Relaxed structures from a DFT study of these cases:
- an O vacancy with added N near the interface of amorphous Al2O3 on amorphous InGaZn4O7
- an O vacancy near the interface of amorphous Al2O3 on amorphous InGaZn4O7

They can include metastable forms and reference structures, such as a clean host or a free molecule. Learned potentials proposed many of the starting structures, and made any amorphous part.

A periodic cell (Al52Ga11In11NO154Zn44, charge +3, net moment 2 μB), relaxed in r2SCAN:
273
Lattice="11 0 0 0 11 0 0 0 25.5228" pbc="T T T"
O 2.202 0.292 0.022
Al 3.635 1.333 0.035
Zn 3.59 4.32 0.077
Zn 0.572 1.312 0.165
O 5.535 3.86 0.165
Zn 2.412 6.819 0.171
O 8.585 7.749 0.199
Al 10.7 4.573 0.35
Zn 5.107 8.641 0.393
Ga 6.665 0.493 0.506
Zn 10.556 7.883 0.459
O 7.018 9.724 0.603
In 7.582 5.829 0.671
O 3.21 8.764 0.756
Zn 8.631 2.335 1.374
O 3.002 5.572 1.448
O 6.021 7.208 1.446
O 3.935 1.914 1.689
O 10.431 1.576 1.808
O 6.882 1.37 2.112
O 7.773 3.984 2.068
O 10.847 4.478 2.147
O 0.804 7.628 2.15
In 7.746 8.457 2.147
In 5.727 3.195 2.246
Zn 4.464 6.527 2.363
Zn 1.331 5.752 2.521
Zn 2.346 8.853 2.543
O 8.67 6.607 2.602
Zn 10.646 10.905 2.717
Ga 3.035 0.957 2.992
O 9.523 9.372 3.03
O 1.652 10.671 2.962
Zn 0.321 2.797 3.159
O 4.919 4.888 3.298
In 8.94 4.824 3.645
Zn 10.47 7.689 3.575
O 3.776 7.908 3.609
O 6.952 9.59 3.7
Zn 6.317 0.598 3.805
O 4.383 10.975 3.771
O 2.138 2.391 3.855
O 5.42 2.483 4.375
O 1.931 5.482 4.422
Zn 5.204 9.015 4.388
In 3.434 3.884 4.553
O 10.222 3.408 4.739
Ga 8.659 10.046 4.652
O 10.3 0.228 4.779
Zn 5.771 5.808 4.804
O 0.959 8.442 4.922
Zn 1.11 10.388 4.921
O 9.919 6.379 5.061
Zn 2.621 7.291 5.07
O 7.558 5.021 5.286
O 7.647 0.469 5.371
Zn 4.277 0.633 5.614
O 6.406 7.43 5.573
In 0.374 4.918 5.758
Zn 9.387 1.625 5.871
Ga 8.188 6.923 5.899
O 4.613 4.712 6.021
O 8.963 8.748 5.957
O 2.402 0.257 6.104
In 6.41 3.27 6.106
O 4.942 9.788 6.182
Zn 1.322 1.701 6.591
O 1.767 3.574 6.678
In 10.853 8.153 6.68
O 3.282 7.687 6.844
Zn 6.557 10.815 6.866
O 5.339 1.487 7.04
O 8.189 2.545 7.106
Zn 5.344 8.15 7.173
Zn 2.926 9.633 7.244
O 0.544 6.277 7.428
O 10.702 1.498 7.574
O 8.641 6.889 7.769
Zn 4.581 5.126 7.892
O 0.963 9.408 7.884
O 6.163 4.044 8.145
Zn 2.292 6.866 8.257
O 6.66 9.678 8.423
Zn 4.136 1.279 8.537
Zn 9.698 2.914 8.497
Ga 1.892 3.701 8.534
Zn 7.306 5.565 8.538
O 5.588 6.741 8.482
Zn 6.975 2.357 8.67
Zn 0.099 10.953 8.687
Zn 10.221 5.794 8.905
O 3.861 10.302 8.883
O 3.011 5.096 9.031
In 8.288 8.591 9.062
O 2.589 2.151 9.194
O 8.749 4.535 9.307
O 0.307 4.048 9.366
O 9.489 10.19 9.674
O 5.675 1.554 9.89
O 8.523 2.088 10.037
O 2.556 7.631 10.005
Zn 5.574 10.488 10.013
Zn 5.716 7.111 10.299
O 10.477 7.144 10.271
O 1.062 0.111 10.444
In 2.583 9.671 10.436
O 7.548 7.295 10.513
Ga 8.443 0.393 10.718
Ga 8.402 3.742 11.013
Zn 3.196 5.07 10.988
Ga 1.099 7.261 11.092
In 2.233 1.693 11.279
Ga 5.463 2.627 11.344
Zn 0.284 4.388 11.322
O 7.04 10.365 11.281
O 6.599 4.097 11.354
Zn 10.671 10.006 11.479
O 3.9 10.923 11.513
O 3.786 3.341 11.617
N 4.606 6.398 11.718
Zn 9.015 7.003 11.735
O 9.516 4.991 11.869
O 1.161 8.84 12.015
O 0.536 2.662 12.109
O 1.627 5.727 12.061
O 9.485 0.364 12.252
O 9.405 8.67 12.691
O 5.074 6.023 12.806
O 8.342 2.701 12.872
Zn 6.929 5.055 13.009
Zn 7.908 9.849 12.975
O 5.572 1.664 13.084
Ga 10.045 1.97 13.103
Al 4.187 0.391 13.173
O 2.876 1.53 13.405
O 8.111 6.324 13.733
Zn 0.009 8.537 13.721
Zn 9.75 5.318 13.842
Zn 4.167 3.15 13.861
Al 1.96 6.011 14.044
O 2.995 7.455 13.961
Zn 1.412 2.665 14.136
Ga 7.07 2.299 14.154
O 2.636 4.355 14.215
O 0.253 6.641 14.311
O 6.188 8.227 14.342
O 4.202 10.077 14.344
O 0.068 1.205 14.38
O 10.47 3.701 14.435
O 6.219 3.971 14.465
O 7.16 10.629 14.576
Zn 4.745 6.997 14.726
O 1.208 9.638 14.765
Al 2.835 8.99 14.851
Al 7.632 7.405 15.083
Al 5.747 9.749 15.311
Al 0.296 10.963 15.521
O 7.803 1.828 15.771
O 4.242 2.894 15.877
O 9.14 7.726 15.949
O 9.666 10.339 15.942
Al 8.088 0.107 16.007
O 4.412 5.508 15.98
Al 2.925 4.228 16.105
Al 6.1 4.766 16.099
O 1.918 5.935 16.058
O 1.435 3.122 16.242
Al 10.712 3.68 16.159
O 6.731 6.422 16.215
Al 0.271 6.662 16.154
O 3.285 8.484 16.479
O 5.33 0.091 16.597
O 10.218 5.348 16.691
O 6.595 8.956 16.753
O 0.898 0.434 17.023
O 7.526 4.152 17.004
Al 9.805 8.931 17.021
Al 4.749 1.708 17.07
O 0.434 8.196 17.068
O 9.829 2.771 17.311
Al 3.494 6.26 17.477
Al 1.576 1.889 17.568
Al 7.95 2.434 17.559
Al 8.695 5.311 17.666
O 7.75 0.136 17.773
Al 6.447 7.457 17.839
Al 2.06 8.653 17.776
O 3.122 4.538 17.908
O 3.252 1.466 17.977
Al 6.132 10.258 18.047
O 6.067 2.421 18.084
O 5.056 6.448 18.391
O 7.807 6.556 18.56
O 2.471 7.16 18.584
O 9.479 9.429 18.686
O 1.078 2.875 18.936
O 2.291 9.992 18.854
O 5.904 8.78 19.06
O 8.722 1.927 19.208
Al 10.19 3.026 19.182
O 9.237 4.567 19.201
Al 8.965 0.154 19.3
Al 3.38 0.309 19.306
O 5.153 0.161 19.363
Al 2.508 4.086 19.509
Al 5.736 3.061 19.697
O 1.155 5.253 20.033
O 3.945 3.044 20.129
O 6.47 4.651 20.05
Al 5.209 5.889 20.084
O 0.738 8.372 20.14
Al 10.01 8.492 20.084
Al 8.175 5.601 20.21
O 10.695 0.247 20.257
Al 2.027 6.929 20.312
Al 1.207 10.104 20.426
O 9.311 6.995 20.484
O 3.58 5.544 20.615
Al 5.028 8.611 20.593
O 7.764 10.741 20.572
O 2.457 0.391 20.809
Al 6.142 0.329 20.946
O 10.565 3.006 20.994
O 3.297 8.307 20.965
O 5.955 2.069 21.143
O 5.865 7.126 21.182
Al 0.573 4.379 21.433
Al 10.774 1.398 21.703
O 9.553 9.177 21.668
O 5.293 9.948 21.677
Al 4.321 2.603 21.867
O 2.177 3.772 22.059
O 8.362 5.546 22.06
O 1.823 6.599 22.126
Al 9.024 7.293 22.212
Al 8.42 10.45 22.248
O 0.961 10.049 22.365
O 9.247 1.098 22.525
Al 3.292 5.319 22.506
Al 2.371 0.295 22.596
Al 2.957 8.06 22.732
O 3.998 1.117 22.772
O 4.731 4.077 22.814
O 6.835 0.317 22.968
O 1.093 1.587 22.97
O 10.787 4.822 22.976
O 7.628 7.947 23.012
Al 5.976 7.214 23.098
O 4.206 6.832 23.154
O 10.422 7.483 23.305
O 7.565 3.371 23.404
Al 8.965 4.569 23.36
Al 10.624 9.3 23.395
Al 5.07 10.533 23.406
Al 7.91 1.651 23.537
O 3.262 9.829 23.5
Al 0.794 6.348 23.65
Al 1.659 3.25 23.775
O 8.969 9.939 23.919
Al 6.055 4.214 24.003
O 2.314 5.099 24.116
O 5.764 8.861 24.115
O 6.531 5.882 24.232
O 1.912 7.864 24.193
Al 7.716 8.873 24.579
O 3.044 2.71 24.732
Al 2.124 9.545 25.02
O 5.061 0.39 25.102
O 0.418 3.156 25.112
O 9.085 4.723 25.144
O 0.304 9.54 25.109
O 8.029 1.463 25.265
O 0.383 6.136 25.447

A periodic cell (Al52Ga11In11NO154Zn44, charge +3, net moment 2 μB), relaxed in r2SCAN:
273
Lattice="11 0 0 0 11 0 0 0 25.5228" pbc="T T T"
O 2.201 0.28 0.033
Al 3.635 1.32 0.035
O 5.501 3.789 0.144
Zn 3.571 4.304 0.07
Zn 0.574 1.297 0.184
Zn 2.406 6.828 0.184
O 8.603 7.761 0.227
Al 10.694 4.555 0.338
Zn 5.113 8.647 0.408
Ga 6.669 0.481 0.513
Zn 10.566 7.878 0.462
O 7.023 9.712 0.61
In 7.603 5.841 0.686
O 3.21 8.764 0.766
Zn 8.655 2.29 1.388
O 3.001 5.569 1.433
O 6.03 7.219 1.464
O 3.968 1.855 1.696
O 10.454 1.539 1.833
O 7.797 3.965 2.038
O 6.917 1.336 2.123
O 10.854 4.446 2.135
O 0.809 7.612 2.146
In 5.761 3.159 2.214
In 7.75 8.463 2.183
Zn 4.458 6.533 2.355
Zn 1.328 5.727 2.507
O 8.656 6.585 2.612
Zn 2.331 8.851 2.555
Zn 10.671 10.888 2.791
Ga 3.072 0.937 3.021
O 1.683 10.662 3.035
O 9.528 9.356 3.07
Zn 0.361 2.764 3.165
O 4.918 4.855 3.214
In 8.978 4.78 3.618
Zn 10.475 7.676 3.574
O 3.785 7.919 3.608
O 6.967 9.644 3.719
O 2.188 2.385 3.845
Zn 6.376 0.659 3.891
O 4.41 10.994 3.87
O 5.556 2.513 4.341
Zn 5.199 9.079 4.333
O 1.939 5.446 4.398
In 3.475 3.874 4.525
O 10.241 3.363 4.714
Zn 5.892 5.682 4.662
Ga 8.674 10.028 4.715
O 10.326 0.187 4.83
O 0.976 8.439 4.907
O 9.957 6.341 5.043
Zn 2.597 7.256 5.026
Zn 1.146 10.402 5.024
O 7.621 4.929 5.292
O 6.506 7.347 5.364
O 7.689 0.442 5.488
Zn 4.272 0.52 5.73
In 0.393 4.841 5.739
Zn 9.479 1.595 5.945
Ga 8.233 6.831 5.91
O 4.675 4.722 5.951
O 8.989 8.7 5.989
In 6.487 3.2 6.139
O 2.447 0.109 6.295
O 5 9.675 6.267
In 10.889 8.065 6.646
O 1.784 3.556 6.702
O 3.263 7.559 6.817
Zn 5.285 7.837 6.813
O 5.39 1.428 6.988
Zn 1.605 1.636 6.995
Zn 6.592 10.74 6.994
O 8.326 2.613 7.177
O 0.527 6.183 7.429
Zn 3.093 9.513 7.413
O 10.807 1.383 7.633
Zn 4.528 5.238 7.786
O 8.679 6.824 7.759
O 1.05 9.211 7.947
O 5.855 3.852 8.186
Zn 2.207 6.91 8.294
O 5.6 6.75 8.367
Zn 4.529 2.306 8.476
Ga 1.868 3.833 8.543
Zn 9.85 2.789 8.589
O 6.892 9.736 8.605
Zn 0.24 10.81 8.688
Zn 7.265 2.718 8.847
Zn 10.078 5.718 8.845
O 2.666 2.199 8.985
O 3.027 5.149 9.032
Zn 7.167 5.807 8.971
In 8.576 8.562 9.05
O 4.195 9.58 9.209
O 0.241 4.051 9.373
O 8.514 4.516 9.365
Zn 5.688 8.252 9.597
O 9.598 10.252 9.728
O 5.782 1.736 9.937
O 10.302 7.212 10.135
O 2.42 7.478 10.107
Zn 5.543 10.791 10.107
O 8.69 2.146 10.167
O 7.397 7.371 10.337
O 1.267 0.062 10.405
Ga 8.478 0.415 10.728
In 2.702 9.513 10.671
Zn 3.262 5.361 11.017
Ga 0.875 7.248 11.076
In 2.334 1.742 11.167
Ga 8.385 3.819 11.167
Ga 5.428 2.774 11.398
O 6.58 4.201 11.431
Zn 0.278 4.38 11.37
O 7.015 10.555 11.363
O 3.894 0.105 11.519
O 3.721 3.45 11.466
Zn 10.754 10.117 11.464
O 4.833 7.664 11.621
Zn 8.788 7.071 11.689
O 9.532 5.123 11.831
N 4.801 6.47 11.938
O 0.588 2.625 12.049
O 1.091 8.823 12.008
O 1.519 5.757 12.077
O 9.532 0.382 12.284
O 9.325 8.71 12.584
O 8.421 2.802 12.898
Zn 6.439 5.54 12.854
Zn 7.895 9.908 12.977
O 5.603 1.797 13.115
Ga 10.089 1.985 13.064
Al 4.225 0.521 13.201
O 2.957 1.684 13.476
O 7.945 6.409 13.672
Zn 10.866 8.615 13.699
Zn 9.581 5.381 13.808
O 2.832 7.503 13.938
Zn 4.204 3.248 13.96
Al 1.793 6.04 14.013
Ga 7.081 2.567 14.13
Zn 1.433 2.766 14.082
O 2.698 4.451 14.216
O 0.086 6.749 14.236
O 6.128 4.203 14.34
O 4.145 10.135 14.275
O 0.041 1.366 14.45
O 10.581 3.883 14.36
O 5.986 8.137 14.409
O 7.093 10.493 14.6
O 1.104 9.755 14.661
Zn 4.487 7.073 14.819
Al 2.721 9.094 14.757
Al 7.488 7.395 15.123
Al 5.627 9.717 15.327
Al 0.241 0.05 15.511
O 7.713 1.847 15.704
O 1.654 5.876 15.94
O 9.043 7.789 15.921
O 9.62 10.405 15.912
Al 8.006 0.124 15.954
O 4.507 3.156 16.034
Al 10.721 3.766 16.099
Al 2.806 4.399 16.123
Al 5.923 4.702 16.106
O 4.282 5.664 16.099
Al 0.076 6.721 16.068
O 1.457 3.153 16.222
O 6.722 6.345 16.304
O 3.217 8.655 16.379
O 5.303 0.115 16.585
O 10.053 5.389 16.62
O 6.472 8.905 16.768
O 0.886 0.455 17.013
O 7.413 4.099 16.972
O 0.377 8.232 17.004
Al 9.752 8.987 16.985
Al 4.803 1.754 17.107
O 9.824 2.81 17.221
Al 1.576 1.915 17.535
Al 7.952 2.435 17.525
Al 8.554 5.303 17.607
O 7.721 0.095 17.729
Al 3.597 6.21 17.72
Al 2.022 8.685 17.692
O 3.26 1.492 17.933
O 3.04 4.561 17.948
Al 6.45 7.443 17.891
Al 6.098 10.241 18.037
O 6.121 2.35 18.168
O 5.117 6.412 18.537
O 7.807 6.56 18.612
O 2.48 7.221 18.556
O 9.46 9.417 18.674
O 2.25 9.998 18.82
O 1.071 2.869 18.924
O 8.767 1.894 19.129
Al 10.19 3.032 19.123
O 9.19 4.536 19.127
O 5.919 8.776 19.098
Al 8.956 0.133 19.274
Al 3.35 0.308 19.263
O 5.117 0.136 19.354
Al 2.489 4.062 19.566
Al 5.767 3.042 19.738
O 1.147 5.272 20.026
O 3.959 3.035 20.131
O 6.503 4.617 20.113
O 0.728 8.373 20.125
Al 9.998 8.467 20.066
Al 8.218 5.576 20.205
Al 5.253 5.847 20.22
O 10.681 0.237 20.251
Al 2 6.959 20.307
Al 1.189 10.106 20.404
O 9.379 6.941 20.498
O 3.582 5.532 20.626
Al 5.025 8.594 20.614
O 7.753 10.756 20.555
O 2.452 0.382 20.785
Al 6.121 0.305 20.927
O 10.538 3.025 20.955
O 3.292 8.293 20.964
O 5.949 2.038 21.171
O 5.875 7.133 21.248
Al 0.539 4.398 21.42
O 9.513 9.152 21.643
Al 10.753 1.416 21.671
O 5.284 9.939 21.684
Al 4.318 2.583 21.874
O 2.15 3.77 22.022
O 8.351 5.537 22.059
O 1.812 6.6 22.123
Al 9.024 7.286 22.214
Al 8.418 10.455 22.234
O 0.957 10.027 22.348
O 9.235 1.105 22.507
Al 3.269 5.311 22.511
Al 2.358 0.281 22.576
Al 2.949 8.051 22.737
O 3.978 1.105 22.777
O 4.719 4.067 22.809
O 1.081 1.581 22.931
O 6.838 0.294 22.977
O 10.771 4.817 22.971
Al 5.97 7.209 23.148
O 7.64 7.906 23.063
O 4.192 6.816 23.17
O 10.425 7.483 23.304
O 7.554 3.361 23.406
Al 8.949 4.563 23.361
Al 10.629 9.293 23.395
Al 5.07 10.521 23.412
Al 7.903 1.639 23.539
O 3.254 9.818 23.497
Al 0.788 6.338 23.653
Al 1.637 3.229 23.756
O 8.979 9.937 23.903
Al 6.043 4.193 24.011
O 2.29 5.07 24.099
O 5.758 8.853 24.124
O 1.91 7.852 24.201
O 6.508 5.86 24.27
Al 7.737 8.873 24.594
O 3.01 2.69 24.737
Al 2.126 9.54 25.023
O 5.065 0.378 25.1
O 0.389 3.128 25.092
O 9.082 4.733 25.135
O 0.308 9.535 25.106
O 8.034 1.448 25.265
O 0.381 6.121 25.448

A periodic cell (Al52Ga11In11NO154Zn44, charge +2, net moment 1 μB), relaxed in r2SCAN:
273
Lattice="11 0 0 0 11 0 0 0 25.5228" pbc="T T T"
O 2.198 0.326 0.01
Al 3.638 1.362 0.026
Zn 3.591 4.389 0.046
Zn 0.567 1.335 0.17
O 5.537 3.9 0.16
O 8.574 7.76 0.183
Zn 2.316 6.922 0.296
Al 10.695 4.59 0.353
Zn 10.536 7.904 0.436
Zn 5.101 8.648 0.385
Ga 6.662 0.508 0.506
O 7.016 9.739 0.598
In 7.569 5.83 0.653
O 3.215 8.822 0.78
Zn 8.63 2.331 1.392
O 3.002 5.598 1.443
O 6.019 7.21 1.436
O 3.97 1.897 1.684
O 10.43 1.571 1.811
O 6.885 1.38 2.114
O 7.766 3.994 2.051
O 10.85 4.483 2.147
O 0.856 7.617 2.111
In 7.746 8.457 2.133
In 5.716 3.204 2.25
Zn 4.47 6.525 2.372
Zn 1.352 5.724 2.554
O 8.693 6.611 2.58
Zn 2.366 8.876 2.591
Zn 10.675 10.902 2.732
Ga 3.055 0.963 2.993
O 9.538 9.361 2.991
O 1.667 10.682 2.994
Zn 0.332 2.784 3.155
O 4.893 4.881 3.308
Zn 10.488 7.679 3.526
In 8.946 4.821 3.62
O 3.794 7.906 3.623
O 6.959 9.584 3.685
Zn 6.319 0.608 3.81
O 2.159 2.414 3.797
O 4.391 10.977 3.789
O 5.443 2.494 4.382
O 1.945 5.477 4.434
Zn 5.237 8.989 4.414
In 3.429 3.858 4.612
Ga 8.675 10.024 4.628
O 10.198 3.383 4.706
O 10.306 0.192 4.771
Zn 5.757 5.785 4.806
O 0.973 8.432 4.872
O 9.952 6.359 5.038
Zn 1.111 10.396 4.987
Zn 2.63 7.287 5.082
O 7.676 0.464 5.33
O 7.568 5.023 5.26
Zn 4.279 0.591 5.638
O 6.395 7.412 5.553
In 0.371 4.859 5.733
Zn 9.42 1.613 5.863
Ga 8.175 6.878 5.881
O 8.952 8.7 5.91
In 6.427 3.267 6.13
O 4.629 4.701 6.054
O 2.427 0.213 6.173
O 4.971 9.772 6.206
O 1.781 3.538 6.615
In 10.839 8.042 6.605
Zn 6.61 10.812 6.822
Zn 1.446 1.619 6.941
O 3.29 7.681 6.856
O 5.371 1.461 7.032
O 8.184 2.505 7.103
Zn 5.371 8.129 7.183
Zn 2.917 9.596 7.318
O 0.568 6.199 7.419
O 10.661 1.433 7.577
O 8.692 6.819 7.726
O 0.91 9.349 7.778
Zn 4.637 5.167 7.93
O 6.192 4.044 8.17
Zn 2.292 6.869 8.271
O 6.755 9.636 8.342
Zn 4.183 1.247 8.534
Zn 9.684 2.84 8.515
Ga 1.923 3.786 8.459
O 5.635 6.771 8.517
Zn 0.003 10.825 8.631
Zn 6.972 2.356 8.707
Zn 7.324 5.574 8.685
O 2.498 2.073 8.886
Zn 10.235 5.717 8.904
O 3.035 5.111 9.029
In 8.335 8.492 9.027
O 3.893 10.267 8.996
O 8.774 4.445 9.322
O 0.352 3.986 9.366
O 9.437 10.124 9.685
O 5.655 1.467 9.89
Zn 5.694 10.388 9.853
O 2.507 7.672 9.997
O 8.482 2.002 10.053
O 10.474 7.116 10.231
O 1.029 0.035 10.316
Zn 5.696 7.118 10.393
O 7.59 7.134 10.412
In 2.605 9.663 10.577
Ga 8.406 0.317 10.782
In 2.142 1.688 11.012
Ga 8.392 3.657 11.051
Zn 3.224 5.036 11.053
Ga 1.083 7.234 11.09
O 6.578 3.979 11.345
Zn 0.304 4.358 11.321
O 6.986 10.261 11.281
Ga 5.393 2.538 11.362
O 3.657 3.17 11.44
Zn 10.633 9.949 11.424
N 4.562 6.291 11.637
O 3.518 0.16 11.739
Zn 9.025 6.951 11.709
O 9.527 4.939 11.834
O 1.112 8.822 12.018
O 0.626 2.623 12.098
O 1.57 5.712 12.073
O 9.556 0.354 12.208
O 9.337 8.648 12.652
O 5.037 5.884 12.829
O 8.425 2.674 12.881
Zn 6.835 5.111 12.931
Zn 7.659 9.562 13.002
O 5.629 1.609 13.053
Ga 10.118 1.914 13.071
Al 4.121 0.507 13.351
O 8.126 6.271 13.696
Zn 10.954 8.595 13.707
Zn 9.755 5.271 13.794
O 2.964 7.496 13.925
Al 1.923 6.048 14.027
O 3.152 1.709 14.082
Ga 7.107 2.293 14.118
Zn 1.501 2.703 14.121
Zn 4.306 3.29 14.05
O 2.7 4.43 14.232
O 0.194 6.699 14.248
O 6.316 8.27 14.251
O 0.158 1.211 14.352
O 10.593 3.728 14.407
O 6.232 3.962 14.412
O 4.215 10.029 14.355
Zn 4.789 7.001 14.456
O 7.176 10.656 14.572
O 1.208 9.636 14.791
Al 2.829 8.965 14.889
Al 7.656 7.326 15.053
Al 5.766 9.782 15.293
Al 0.335 10.997 15.528
O 7.825 1.859 15.77
O 4.368 5.73 15.928
O 9.134 7.774 15.923
O 9.693 10.386 15.94
Al 8.11 0.145 15.986
O 1.798 5.988 15.994
Al 10.771 3.758 16.138
Al 2.905 4.42 16.129
Al 5.949 4.703 16.111
Al 0.161 6.734 16.086
O 4.563 3.263 16.167
O 6.759 6.373 16.205
O 1.5 3.21 16.26
O 3.222 8.427 16.536
O 5.348 0.169 16.577
O 10.143 5.395 16.631
O 6.463 8.94 16.731
O 0.906 0.507 17.029
O 7.45 4.148 17.013
Al 9.779 8.979 17.018
Al 4.838 1.793 17.13
O 0.386 8.224 17.078
O 9.861 2.847 17.272
Al 3.514 6.484 17.428
Al 1.614 1.96 17.544
Al 7.98 2.487 17.547
Al 8.625 5.323 17.613
O 7.758 0.068 17.749
Al 6.448 7.467 17.816
Al 1.978 8.688 17.814
O 3.289 1.524 17.945
O 3.094 4.741 17.898
Al 6.113 10.27 18.024
O 6.169 2.358 18.2
O 5.054 6.514 18.399
O 7.811 6.589 18.552
O 2.458 7.23 18.623
O 9.49 9.449 18.694
O 2.253 10.055 18.845
O 1.114 2.938 18.922
O 8.787 1.921 19.146
Al 10.219 3.066 19.14
O 5.956 8.811 19.078
O 9.218 4.582 19.157
Al 8.964 0.16 19.28
Al 3.361 0.358 19.282
O 5.123 0.156 19.354
Al 2.529 4.189 19.47
Al 5.765 3.103 19.735
O 3.958 3.115 20.092
O 6.479 4.7 20.061
O 1.159 5.298 20.055
Al 5.211 5.935 20.078
Al 10.019 8.519 20.088
Al 8.195 5.631 20.186
O 0.745 8.417 20.153
O 10.697 0.265 20.268
Al 2.037 6.974 20.334
Al 1.206 10.149 20.434
O 9.326 7.019 20.479
O 3.584 5.593 20.623
Al 5.041 8.653 20.589
O 7.764 10.796 20.572
O 2.462 0.436 20.807
Al 6.127 0.361 20.919
O 10.571 3.029 20.964
O 3.309 8.352 20.982
O 5.917 2.089 21.166
O 5.865 7.163 21.188
Al 0.599 4.376 21.425
Al 10.766 1.429 21.693
O 9.549 9.204 21.669
O 5.3 9.988 21.679
Al 4.254 2.651 21.853
O 8.387 5.561 22.047
O 2.215 3.769 22.053
O 1.839 6.64 22.139
Al 9.035 7.309 22.209
Al 8.417 10.484 22.246
O 0.967 10.079 22.373
O 9.247 1.131 22.528
Al 3.302 5.353 22.511
Al 2.366 0.329 22.6
O 3.976 1.161 22.784
O 4.729 4.107 22.808
Al 2.974 8.088 22.752
O 6.842 0.337 22.984
O 1.082 1.622 22.965
O 10.812 4.819 22.97
O 7.637 7.963 23.007
Al 5.982 7.236 23.09
O 4.216 6.853 23.163
Al 8.98 4.582 23.348
O 10.439 7.502 23.298
O 7.57 3.392 23.396
Al 10.627 9.323 23.39
Al 5.076 10.568 23.402
Al 7.908 1.673 23.544
O 3.268 9.857 23.505
Al 0.821 6.364 23.658
Al 1.656 3.281 23.781
O 8.973 9.96 23.917
Al 6.057 4.233 23.99
O 2.301 5.114 24.1
O 5.768 8.881 24.11
O 6.541 5.899 24.213
O 1.932 7.883 24.22
Al 7.712 8.897 24.57
O 3.038 2.75 24.75
Al 2.129 9.577 25.024
O 5.064 0.416 25.092
O 0.413 3.174 25.117
O 9.088 4.742 25.131
O 0.306 9.559 25.108
O 8.027 1.484 25.27
O 0.367 6.154 25.441
